Relaxed structures from a DFT study of the reaction H(g) + H* → H2(g) (abstraction by a radical) at a surface C atom on H-covered 4H-SiC(000-1)

They can include metastable forms and reference structures, such as a clean host or a free molecule. Learned potentials proposed many of the starting structures, and made any amorphous part.

A slab (C48H24Si48), relaxed in r2SCAN+rVV10 with the first 36 atoms held:
120
Lattice="10.6518 0 0 -5.3259 9.2247 0 0 0 25" pbc="T T F"
H 3.551 0 6
H 8.877 0 6
H 0.888 1.538 6
H 6.213 1.538 6
H -1.775 3.075 6
H 3.551 3.075 6
H 0.888 4.612 6
H 6.213 4.612 6
H -1.775 6.15 6
H 3.551 6.15 6
H -4.438 7.687 6
H 0.888 7.687 6
Si 3.551 0 7.49
Si 8.877 0 7.49
Si 0.888 1.538 7.49
Si 6.213 1.538 7.49
Si -1.775 3.075 7.49
Si 3.551 3.075 7.49
Si 0.888 4.612 7.49
Si 6.213 4.612 7.49
Si -1.775 6.15 7.49
Si 3.551 6.15 7.49
Si -4.438 7.687 7.49
Si 0.888 7.687 7.49
C 0 0 8.117
C 5.326 0 8.117
C 2.663 1.538 8.117
C 7.989 1.538 8.117
C 0 3.075 8.117
C 5.326 3.075 8.117
C -2.663 4.612 8.117
C 2.663 4.612 8.117
C 0 6.15 8.117
C 5.326 6.15 8.117
C -2.663 7.687 8.117
C 2.663 7.687 8.117
Si 0 0 10.007
Si 5.326 0 10.007
Si 2.663 1.537 10.007
Si 7.989 1.537 10.008
Si 0 3.075 10.007
Si 5.326 3.075 10.008
Si -2.663 4.612 10.007
Si 2.663 4.613 10.007
Si 0 6.15 10.007
Si 5.326 6.15 10.007
Si -2.663 7.687 10.007
Si 2.663 7.687 10.007
C 3.551 0 10.642
C 8.876 0 10.642
C 0.888 1.537 10.642
C 6.214 1.537 10.642
C -1.775 3.075 10.641
C 3.551 3.075 10.641
C 0.888 4.612 10.642
C 6.214 4.612 10.642
C -1.775 6.15 10.641
C 3.55 6.15 10.641
C -4.438 7.687 10.642
C 0.888 7.687 10.641
Si 3.551 0 12.525
Si 8.877 0 12.525
Si 0.888 1.537 12.525
Si 6.214 1.537 12.525
Si -1.775 3.075 12.525
Si 3.551 3.075 12.525
Si 0.888 4.612 12.525
Si 6.213 4.612 12.525
Si -1.776 6.15 12.525
Si 3.55 6.15 12.525
Si -4.438 7.687 12.525
Si 0.888 7.687 12.525
C 1.775 0 13.155
C 7.101 0 13.155
C -0.888 1.538 13.155
C 4.438 1.537 13.155
C 1.775 3.075 13.155
C 7.101 3.075 13.154
C -0.888 4.613 13.154
C 4.438 4.612 13.155
C -3.551 6.15 13.154
C 1.775 6.15 13.154
C -0.888 7.688 13.154
C 4.438 7.687 13.155
Si 1.775 0 15.045
Si 7.101 0 15.045
Si -0.888 1.538 15.045
Si 4.438 1.537 15.045
Si 1.775 3.075 15.045
Si 7.101 3.075 15.045
Si -0.888 4.612 15.045
Si 4.438 4.612 15.046
Si -3.551 6.15 15.045
Si 1.775 6.15 15.045
Si -0.888 7.687 15.045
Si 4.438 7.687 15.045
C 3.551 0 15.642
C 8.877 0 15.642
C 0.888 1.538 15.642
C 6.214 1.537 15.642
C -1.775 3.075 15.642
C 3.551 3.075 15.642
C 0.887 4.612 15.642
C 6.213 4.612 15.642
C 3.55 6.15 15.642
C -1.775 6.15 15.642
C -4.438 7.687 15.642
C 0.888 7.687 15.642
H 3.551 0 16.743
H 8.877 0 16.743
H 0.888 1.537 16.743
H 6.214 1.537 16.742
H -1.775 3.075 16.743
H 3.551 3.075 16.743
H 0.887 4.612 16.743
H 6.213 4.613 16.743
H 3.551 6.15 16.743
H -1.776 6.15 16.742
H -4.438 7.687 16.743
H 0.888 7.687 16.743

A slab (C48H23Si48, net moment 1 μB), relaxed in r2SCAN+rVV10 with the first 36 atoms held:
119
Lattice="10.6518 0 0 -5.3259 9.2247 0 0 0 25" pbc="T T F"
H 3.551 0 6
H 8.877 0 6
H 0.888 1.538 6
H 6.213 1.538 6
H -1.775 3.075 6
H 3.551 3.075 6
H 0.888 4.612 6
H 6.213 4.612 6
H -1.775 6.15 6
H 3.551 6.15 6
H -4.438 7.687 6
H 0.888 7.687 6
Si 3.551 0 7.49
Si 8.877 0 7.49
Si 0.888 1.538 7.49
Si 6.213 1.538 7.49
Si -1.775 3.075 7.49
Si 3.551 3.075 7.49
Si 0.888 4.612 7.49
Si 6.213 4.612 7.49
Si -1.775 6.15 7.49
Si 3.551 6.15 7.49
Si -4.438 7.687 7.49
Si 0.888 7.687 7.49
C 0 0 8.117
C 5.326 0 8.117
C 2.663 1.538 8.117
C 7.989 1.538 8.117
C 0 3.075 8.117
C 5.326 3.075 8.117
C -2.663 4.612 8.117
C 2.663 4.612 8.117
C 0 6.15 8.117
C 5.326 6.15 8.117
C -2.663 7.687 8.117
C 2.663 7.687 8.117
Si 0 -0.001 10.007
Si 5.326 0 10.007
Si 2.663 1.538 10.008
Si 7.989 1.538 10.007
Si 0 3.075 10.007
Si 5.325 3.075 10.008
Si -2.662 4.612 10.007
Si 2.663 4.612 10.008
Si 5.326 6.15 10.007
Si 0 6.15 10.007
Si -2.663 7.687 10.007
Si 2.663 7.688 10.007
C 3.55 -0.001 10.641
C 8.876 0 10.642
C 0.887 1.537 10.641
C 6.214 1.537 10.641
C -1.775 3.075 10.642
C 3.551 3.075 10.645
C 0.887 4.613 10.641
C 6.214 4.612 10.641
C -1.775 6.15 10.642
C 3.55 6.15 10.641
C -4.438 7.687 10.642
C 0.888 7.687 10.642
Si 8.876 0 12.525
Si 0.885 1.535 12.524
Si 6.217 1.536 12.524
Si -1.775 3.075 12.526
Si 3.551 3.075 12.533
Si 0.885 4.615 12.524
Si 6.217 4.614 12.524
Si -1.775 6.15 12.525
Si 3.55 6.153 12.524
Si -4.438 7.687 12.526
Si 0.888 7.687 12.526
Si -1.776 9.221 12.524
C 4.442 1.53 13.147
C 1.767 3.075 13.147
C 4.442 4.619 13.147
C 1.775 0 13.156
C 7.102 -0.001 13.156
C 9.763 1.537 13.156
C 7.101 3.075 13.156
C -0.889 4.613 13.156
C 1.775 6.15 13.156
C -3.55 6.151 13.156
C -0.887 7.686 13.156
C 4.438 7.689 13.156
Si 1.776 0.001 15.047
Si 9.762 1.537 15.047
Si 7.1 3.075 15.047
Si -0.89 4.613 15.047
Si 1.776 6.149 15.047
Si -3.549 6.151 15.047
Si -0.887 7.685 15.047
Si 4.439 7.689 15.047
Si 1.777 9.223 15.047
Si 4.445 1.525 15.051
Si 1.761 3.075 15.051
Si 4.445 4.624 15.051
C 3.551 3.075 15.486
C 8.877 0 15.644
C 0.884 1.535 15.647
C 6.218 1.536 15.647
C -1.776 3.075 15.643
C 0.884 4.615 15.647
C 6.217 4.614 15.647
C -1.775 6.15 15.644
C 3.55 6.154 15.647
C -4.438 7.688 15.643
C 0.888 7.687 15.643
C -1.776 9.221 15.647
H 8.877 0 16.745
H 0.883 1.533 16.747
H 6.22 1.535 16.747
H -1.776 3.075 16.744
H 0.883 4.617 16.747
H 6.22 4.614 16.747
H -1.775 6.15 16.745
H 3.549 6.156 16.747
H -4.438 7.688 16.744
H 0.888 7.687 16.744
H -1.777 9.218 16.747
